Relaxed surfaces of SrF8Ba6Bi3 (Pbam)

Miller indices refer to the conventional cell with roughly a = 12.0 Å, b = 6.0 Å, c = 25.8 Å. A slab's termination, or an adsorbate's site, needn't be the most stable one. Unless it was free, the lattice is the bulk crystal's, which may come from another functional.

A (102) slab (48 Ba, 24 Bi, 64 F and 8 Sr atoms), relaxed in r2SCAN+rVV10:
144
Lattice="6.0191 0 0 0 35.1261 0 0 0 32.9878" pbc="T T F"
F 2.906 31.544 8.228
F 0.105 31.682 8.169
Ba 1.659 33.699 8.314
Bi 5.119 12.711 8.35
Ba 1.393 29.466 8.415
Ba 4.303 16.044 8.581
F 2.981 18.239 8.69
F 5.82 18.101 8.777
F 3.011 22.058 9.032
F 5.913 22.078 9.031
Bi 2.064 2.432 9.075
Sr 4.483 20.085 9.107
Ba 4.435 24.132 9.071
Ba 1.238 5.888 9.414
F 2.719 7.952 9.428
F 5.909 8.052 9.424
Ba 1.36 10.13 9.47
Bi 4.315 27.697 9.455
Bi 0.958 14.249 10.232
Ba 4.563 31.441 10.25
F 0.18 33.655 10.306
F 3.251 33.7 10.251
Ba 4.79 0.761 10.525
Ba 1.488 17.88 10.773
Bi 4.196 4.255 10.866
F 0.013 20.027 10.97
F 3.005 20.038 11.004
Sr 1.463 22.054 11.003
F 2.895 24.141 11.097
F 5.958 24.14 11.096
Ba 1.387 26.348 11.259
Ba 4.325 7.992 11.449
F 5.932 10.136 11.629
F 2.851 10.185 11.586
Ba 4.419 12.25 11.823
Bi 1.329 30.083 12.075
Bi 4.749 15.968 12.164
Ba 1.801 33.613 12.506
F 3.262 0.608 12.61
F 0.212 0.518 12.655
Ba 1.565 2.733 12.695
F 5.924 22.098 13.013
Bi 1.233 6.368 13.102
Ba 4.536 19.857 13.112
F 2.939 22.061 13.06
Sr 4.398 24.093 13.188
F 2.903 26.124 13.344
F 5.924 26.111 13.365
Ba 4.457 28.277 13.357
Ba 1.427 10.031 13.833
F 6.017 12.256 13.893
Ba 1.549 14.388 13.938
Bi 5.023 31.854 13.936
F 2.946 12.208 13.951
Bi 1.762 18.306 14.662
Ba 4.697 0.478 14.76
F 3.03 2.568 14.845
F 0 2.678 14.796
Ba 4.426 4.794 14.769
Ba 1.333 21.923 15.186
F 2.854 24.052 15.201
F 5.864 24.078 15.226
Bi 4.482 8.434 15.3
Sr 1.427 26.094 15.408
F 0.024 28.134 15.531
F 3.061 28.063 15.555
Ba 1.673 30.244 15.649
F 3.092 14.323 16.045
Ba 4.576 16.455 16.032
Ba 4.55 12.115 16.085
F 0.07 14.308 16.054
Bi 1.934 33.982 16.305
Bi 4.085 20.152 16.683
F 2.927 4.685 16.942
F 5.949 4.699 16.934
Ba 1.47 6.892 16.902
Ba 1.443 2.553 16.956
Ba 4.346 23.89 17.339
F 2.958 26.07 17.433
F 5.996 25.999 17.457
Sr 4.592 28.04 17.58
Bi 1.538 10.573 17.688
F 0.155 30.056 17.762
F 3.165 30.082 17.787
Ba 4.686 32.211 17.802
F 2.989 16.44 18.143
Ba 1.593 14.213 18.219
F 0 16.33 18.192
Ba 1.322 18.53 18.228
Bi 4.257 0.702 18.326
Ba 4.47 4.62 19.05
F 3.073 6.799 19.037
F 0.002 6.752 19.095
Bi 0.996 22.28 19.052
Ba 4.592 8.977 19.155
Ba 1.562 25.857 19.63
F 0.095 28.023 19.623
F 3.116 28.009 19.644
Sr 1.622 30.041 19.8
Bi 4.786 12.64 19.886
F 3.08 32.073 19.928
Ba 1.483 34.277 19.876
F 0.095 32.035 19.975
Ba 4.454 16.275 20.292
F 5.807 18.489 20.333
F 2.757 18.399 20.378
Ba 4.218 20.521 20.482
Bi 1.27 3.04 20.824
Bi 4.69 24.05 20.913
Ba 1.6 6.758 21.165
F 3.168 8.822 21.402
F 0.087 8.871 21.359
Ba 1.694 11.016 21.539
Ba 4.632 27.786 21.729
F 0.061 29.994 21.892
F 3.124 29.993 21.891
Sr 4.556 32.08 21.985
F 3.014 34.095 21.984
F 6.006 34.107 22.018
Bi 1.823 14.753 22.122
Ba 4.531 1.128 22.215
Ba 1.229 18.247 22.463
F 2.768 20.434 22.737
F 5.839 20.479 22.682
Ba 1.457 22.693 22.738
Bi 5.061 4.758 22.755
Ba 4.659 8.878 23.518
Bi 1.704 26.436 23.533
F 0.11 10.956 23.564
F 3.3 11.056 23.56
Ba 4.781 13.12 23.573
Bi 3.955 16.575 23.913
Ba 1.584 30.002 23.917
Sr 1.536 34.049 23.881
F 0.106 32.056 23.957
F 3.008 32.076 23.955
F 0.199 0.907 24.211
F 3.038 0.769 24.298
Ba 1.716 2.964 24.407
Bi 0.9 6.297 24.638
Ba 4.627 24.668 24.573
Ba 4.36 20.435 24.674
F 5.914 22.452 24.819
F 3.113 22.59 24.76

A (102) slab (48 Ba, 24 Bi, 64 F and 8 Sr atoms), relaxed in r2SCAN+rVV10 with the first 72 atoms held:
144
Lattice="6.0191 0 0 0 35.1261 0 0 0 32.5855" pbc="T T F"
Bi 1.178 14.248 12.282
Ba 4.457 31.591 12.276
F 0 33.739 12.336
F 3.01 33.751 12.326
Ba 4.487 0.77 12.38
Ba 1.605 17.86 12.833
F 0.099 19.992 12.85
F 3.108 20.008 12.867
Sr 1.57 22.036 13.017
Bi 4.269 4.528 13.077
F 3.01 24.087 13.138
F 0 24.044 13.178
Ba 1.405 26.225 13.217
Ba 4.541 8.172 13.65
F 2.992 10.294 13.672
F 6.001 10.332 13.713
Ba 4.457 12.452 13.727
Bi 1.178 30.003 13.947
Bi 4.841 16.072 14.263
F 0.018 0.616 14.497
F 3.027 0.654 14.538
Ba 1.562 33.623 14.483
Ba 1.478 2.776 14.559
Ba 4.614 19.85 14.993
F 0 22.03 15.032
Bi 1.75 6.42 15.132
F 3.01 21.988 15.071
Sr 4.449 24.039 15.192
F 2.911 26.067 15.342
F 5.92 26.083 15.36
Ba 4.415 28.214 15.377
Ba 1.532 10.179 15.829
F 0 12.335 15.873
F 3.01 12.324 15.884
Ba 1.562 14.484 15.934
Bi 4.841 31.827 15.928
Ba 4.572 0.494 16.652
F 3.01 2.643 16.712
F 0 2.654 16.702
Bi 1.831 18.277 16.658
Ba 4.541 4.799 16.756
Ba 1.405 21.89 17.208
F 2.911 24.021 17.226
F 5.92 24.037 17.243
Sr 1.44 26.065 17.393
Bi 4.76 8.558 17.453
F 0 28.116 17.514
F 3.01 28.074 17.554
Ba 1.605 30.254 17.592
Ba 4.487 12.202 18.026
F 0.018 14.324 18.047
F 3.027 14.362 18.089
Ba 4.572 16.481 18.103
Bi 1.831 34.032 18.323
Bi 4.188 20.102 18.639
Ba 1.447 2.526 18.859
F 2.992 4.646 18.873
F 6.001 4.684 18.914
Ba 1.532 6.806 18.935
Ba 4.415 23.879 19.369
F 0 26.017 19.447
F 3.01 26.06 19.408
Bi 1.259 10.45 19.508
Sr 4.579 28.068 19.568
F 0.099 30.096 19.718
F 3.108 30.113 19.736
Ba 4.614 32.244 19.753
Ba 1.478 14.208 20.205
F 3.01 16.365 20.249
Bi 4.188 0.73 20.304
F 0 16.353 20.26
Ba 1.447 18.514 20.31
F 3.107 29.537 8.012
F 5.939 29.524 7.987
Bi 2.084 10.666 8.068
Ba 4.561 31.572 8.092
Ba 4.505 27.364 8.198
Ba 1.236 13.967 8.534
F 5.942 16.176 8.513
F 2.735 16.025 8.566
Bi 5.024 0.562 8.754
F 0.035 20.038 8.799
F 2.942 20.01 8.815
Sr 1.438 18.037 8.861
Ba 1.522 22.081 8.878
Bi 1.523 25.622 9.23
Ba 4.232 3.98 9.258
F 5.741 6.011 9.312
F 2.912 6.138 9.282
Ba 4.416 8.214 9.314
Bi 4.173 12.035 9.825
F 2.975 31.645 10.022
Ba 1.477 29.364 10.086
F 0.034 31.64 10.086
Ba 1.546 33.85 10.259
Bi 1.122 2.257 10.582
Ba 4.389 15.811 10.552
F 3.018 18.018 10.704
F 5.999 17.986 10.772
Sr 4.545 20.009 10.78
F 0.009 22.071 10.923
F 3.056 22.069 10.917
Ba 4.527 24.297 11.047
Ba 1.357 6.064 11.304
F 5.947 8.259 11.424
F 2.961 8.22 11.476
Ba 1.437 10.381 11.568
Bi 4.375 27.95 11.752
Bi 1.365 22.154 20.834
Ba 4.447 4.597 21.017
F 5.971 6.758 21.109
F 2.937 6.719 21.161
Ba 4.366 8.914 21.282
Ba 1.517 25.808 21.538
F 0.047 28.035 21.668
F 3.018 28.033 21.662
Sr 1.535 30.095 21.805
F 2.989 32.118 21.814
F 0.008 32.086 21.881
Bi 4.131 12.722 22.004
Ba 1.379 34.293 22.034
Ba 4.555 16.254 22.327
F 3.043 18.464 22.499
Ba 4.486 20.74 22.5
F 5.985 18.459 22.563
Bi 1.164 2.943 22.76
Ba 1.407 6.764 23.272
F 5.922 8.84 23.304
F 2.732 8.967 23.273
Ba 1.223 10.998 23.327
Bi 4.533 24.482 23.355
Ba 4.532 28.023 23.708
Sr 4.447 32.067 23.724
Bi 2.014 14.416 23.832
F 3.045 30.066 23.786
F 5.951 30.094 23.771
F 5.744 34.079 24.019
Ba 4.246 1.011 24.052
F 2.933 33.928 24.073
Ba 1.496 22.74 24.387
Bi 5.093 4.312 24.518
Ba 1.551 18.532 24.493
F 0.097 20.567 24.574
F 2.929 20.581 24.599

A (101) slab (24 Ba, 12 Bi, 32 F and 4 Sr atoms), relaxed in r2SCAN+rVV10 with the first 32 atoms held:
72
Lattice="6.0191 0 0 0 28.4466 0 0 0 26.81" pbc="T T F"
F 0 22.175 11.3
F 3.01 22.228 11.276
Ba 4.572 3.725 11.595
Bi 1.178 18.156 11.668
F 2.992 13.967 11.774
F 6.001 13.99 11.825
Bi 1.75 9.832 11.972
Sr 4.579 24.089 12.046
F 0 5.766 12.307
F 3.01 5.751 12.313
Ba 4.457 16.003 12.49
Bi 1.831 1.7 12.696
F 0.099 25.973 12.813
F 3.108 25.983 12.834
Ba 4.541 7.79 13.018
Ba 1.605 21.424 13.303
Ba 4.614 28.005 13.507
Ba 1.532 13.193 13.792
F 0.099 23.447 13.976
F 3.108 23.457 13.997
Bi 4.841 19.283 14.114
Ba 1.447 4.98 14.32
F 0 15.232 14.497
F 3.01 15.217 14.503
Bi 4.76 11.151 14.838
Sr 1.57 25.34 14.764
F 2.992 6.992 14.985
F 6.001 7.016 15.036
Bi 4.188 2.826 15.142
Ba 1.562 17.258 15.215
F 0 27.202 15.534
F 3.01 27.255 15.51
Ba 1.252 18.937 8.094
Ba 1.187 10.621 8.547
F 2.715 20.928 8.628
F 6.006 21.061 8.605
F 5.924 12.688 9.012
Bi 4.12 16.971 8.963
Ba 1.42 2.34 9.102
F 2.687 12.534 9.124
Sr 1.46 22.822 9.521
F 0.046 4.328 9.585
Bi 3.934 8.752 9.588
F 2.851 4.258 9.702
Ba 1.398 14.645 9.727
Bi 4.27 0.473 10.07
F 0.065 24.669 10.138
F 2.942 24.636 10.156
Ba 1.484 6.349 10.281
Ba 4.411 20.256 10.449
Ba 1.556 26.619 10.79
Ba 4.451 12.021 10.989
Ba 1.442 8.961 15.821
Ba 4.566 22.81 16.019
Ba 1.402 0.727 16.361
Ba 4.494 14.634 16.529
Bi 1.261 20.51 16.74
F 3.075 24.76 16.672
F 5.952 24.794 16.654
Ba 4.408 6.338 17.083
F 5.861 16.725 17.108
Bi 0.924 12.231 17.222
F 3.056 16.655 17.225
Sr 4.47 26.608 17.289
F 5.697 8.448 17.686
Ba 4.43 18.643 17.708
Bi 1.11 4.012 17.847
F 2.914 8.295 17.798
F 5.725 0.055 18.182
F 2.997 28.368 18.205
Ba 4.197 10.362 18.263
Ba 4.262 2.046 18.716

A (100) slab (24 Ba, 12 Bi, 32 F and 4 Sr atoms), relaxed in r2SCAN+rVV10:
72
Lattice="6.0191 0 0 0 25.8392 0 0 0 27.7532" pbc="T T F"
F 3.038 9.086 7.931
F 3.038 16.753 7.931
F 2.706 1.569 8.224
F 2.706 24.27 8.224
Ba 4.352 7.564 9.328
Ba 1.734 10.623 9.317
Ba 1.734 15.216 9.317
Ba 4.352 18.275 9.328
Ba 4.263 2.991 9.416
Ba 4.263 22.848 9.416
Sr 1.661 0 9.585
Bi 0.946 5.252 9.715
Bi 5.111 12.92 9.665
Bi 0.946 20.587 9.715
F 0.033 9.102 10.687
F 0.033 16.737 10.687
F 5.976 1.429 10.764
F 5.976 24.41 10.764
F 3.043 9.098 10.922
F 3.043 16.741 10.922
F 3.055 1.387 11.057
F 3.055 24.452 11.057
Bi 4.848 5.285 12.234
Bi 1.242 12.92 12.207
Bi 4.848 20.554 12.234
Sr 4.636 0 12.405
Ba 1.596 3.006 12.447
Ba 1.553 7.571 12.389
Ba 4.531 10.635 12.384
Ba 4.531 15.204 12.384
Ba 1.553 18.268 12.389
Ba 1.596 22.833 12.447
F 0.127 1.397 13.827
F 0.033 9.105 13.831
F 0.033 16.734 13.831
F 0.127 24.442 13.827
F 3.137 1.397 13.926
F 3.043 9.105 13.922
F 3.043 16.734 13.922
F 3.137 24.442 13.926
Sr 1.626 0 15.349
Ba 4.605 3.006 15.307
Ba 4.605 22.833 15.307
Ba 4.563 7.571 15.364
Ba 1.521 10.635 15.37
Ba 1.521 15.204 15.37
Ba 4.563 18.268 15.364
Bi 1.838 5.285 15.519
Bi 4.252 12.92 15.546
Bi 1.838 20.554 15.519
F 0.046 1.387 16.696
F 0.046 24.452 16.696
F 0.033 9.098 16.831
F 0.033 16.741 16.831
F 2.967 1.429 16.989
F 2.967 24.41 16.989
F 3.042 9.102 17.066
F 3.042 16.737 17.066
Bi 3.955 5.252 18.038
Bi 3.955 20.587 18.038
Bi 2.101 12.92 18.088
Sr 4.67 0 18.168
Ba 1.253 2.991 18.337
Ba 1.253 22.848 18.337
Ba 1.342 7.564 18.425
Ba 4.743 10.623 18.436
Ba 4.743 15.216 18.436
Ba 1.342 18.275 18.425
F 5.715 1.569 19.529
F 5.715 24.27 19.529
F 0.028 9.086 19.822
F 0.028 16.753 19.822
